Relaxed structures: YScO3/CaTiO3 on SrTiO3(001)

Each layer is strained to the substrate's lattice, and an alloy is one ordered cell. In a superlattice, the layers' middles were held while the interfaces relaxed.

A superlattice of the two layers (Ca11O72Sc13Ti11Y13), relaxed in r2SCAN:
120
Lattice="5.524 0 0 0 5.524 0 0 0 46.6263" pbc="T T T"
O 3.87 0.951 0.275
O 4.571 3.797 0.264
O 0.458 0.132 1.842
Ca 5.517 2.492 1.94
O 2.301 2.919 1.92
Ca 2.777 5.262 1.954
O 3.927 1.202 3.444
O 4.38 3.967 3.448
Ti 2.738 2.649 3.742
Ti 0.024 5.413 3.749
O 1.192 1.612 4.07
O 1.573 4.392 4.079
O 5.091 5.436 5.643
Ca 2.735 0.189 5.677
O 3.197 2.676 5.652
Ca 0.026 2.949 5.672
O 1.195 1.57 7.217
O 1.567 4.332 7.217
Ti 0 0 7.527
Ti 2.762 2.762 7.527
O 3.957 1.192 7.837
O 4.329 3.954 7.837
O 0.437 0.104 9.408
Ca 5.482 2.551 9.408
O 2.325 2.866 9.408
Ca 2.804 5.313 9.408
O 3.957 1.192 10.98
O 4.329 3.954 10.98
Ti 0 0 11.29
Ti 2.762 2.762 11.29
O 1.195 1.57 11.6
O 1.567 4.332 11.6
Ca 2.72 0.211 13.172
O 3.199 2.658 13.172
Ca 0.042 2.973 13.172
O 5.087 5.42 13.172
O 1.197 1.611 14.76
O 1.566 4.371 14.757
Ti 2.754 2.67 15.069
Ti 0.012 5.427 15.07
O 3.93 1.204 15.367
O 4.356 3.962 15.362
O 0.435 0.104 16.942
Ca 5.521 2.522 16.876
O 2.324 2.877 16.948
Ca 2.77 5.3 16.889
O 3.924 1.106 18.482
O 4.392 3.871 18.458
Ti 2.857 2.885 18.846
Ti 5.458 0.099 18.854
O 1.164 1.522 19.188
O 1.69 4.359 19.206
O 3.323 2.551 20.65
Y 2.671 0.344 20.723
Ca 0.096 3.039 20.706
O 4.922 5.339 20.663
O 1.155 1.65 22.149
O 1.779 4.513 22.209
Sc 0.068 0.001 22.716
Sc 2.742 2.782 22.719
O 3.896 1.115 23.184
O 4.453 3.873 23.238
Y 2.894 5.234 24.635
O 0.729 0.312 24.693
Y 5.414 2.466 24.676
O 2.053 3.076 24.687
O 3.863 1.106 26.093
O 4.436 3.863 26.12
Sc 0.005 0.01 26.678
Sc 2.766 2.775 26.678
O 1.097 1.678 27.238
O 1.666 4.436 27.247
Y 2.654 0.312 28.677
O 3.477 2.464 28.672
Y 0.109 3.076 28.673
O 4.81 5.23 28.674
O 1.084 1.68 30.122
O 1.678 4.442 30.122
Sc 0 0 30.671
Sc 2.762 2.762 30.671
O 3.846 1.082 31.22
O 4.44 3.844 31.22
O 0.71 0.299 32.665
Y 5.421 2.454 32.665
O 2.052 3.061 32.665
Y 2.865 5.216 32.665
O 3.846 1.082 34.111
O 4.44 3.844 34.111
Sc 0 0 34.66
Sc 2.762 2.762 34.66
O 1.084 1.68 35.208
O 1.678 4.442 35.208
Y 2.659 0.308 36.654
O 3.472 2.463 36.654
Y 0.103 3.07 36.654
O 4.814 5.225 36.654
O 1.085 1.677 38.097
O 1.675 4.439 38.097
Sc 0.003 0 38.649
Sc 2.757 2.761 38.649
O 3.851 1.087 39.202
O 4.432 3.85 39.207
O 0.719 0.3 40.648
Y 5.405 2.452 40.65
O 2.04 3.06 40.642
Y 2.878 5.211 40.648
O 3.86 1.084 42.083
O 4.429 3.85 42.098
Sc 2.743 2.749 42.63
Sc 0.019 5.516 42.631
O 1.084 1.665 43.216
O 1.679 4.432 43.204
O 3.443 2.465 44.598
Y 2.648 0.289 44.671
Y 0.086 3.049 44.684
O 4.866 5.252 44.657
O 1.088 1.534 46.101
O 1.594 4.385 46.088
Sc 2.807 2.756 46.567
Ti 5.437 5.493 46.588
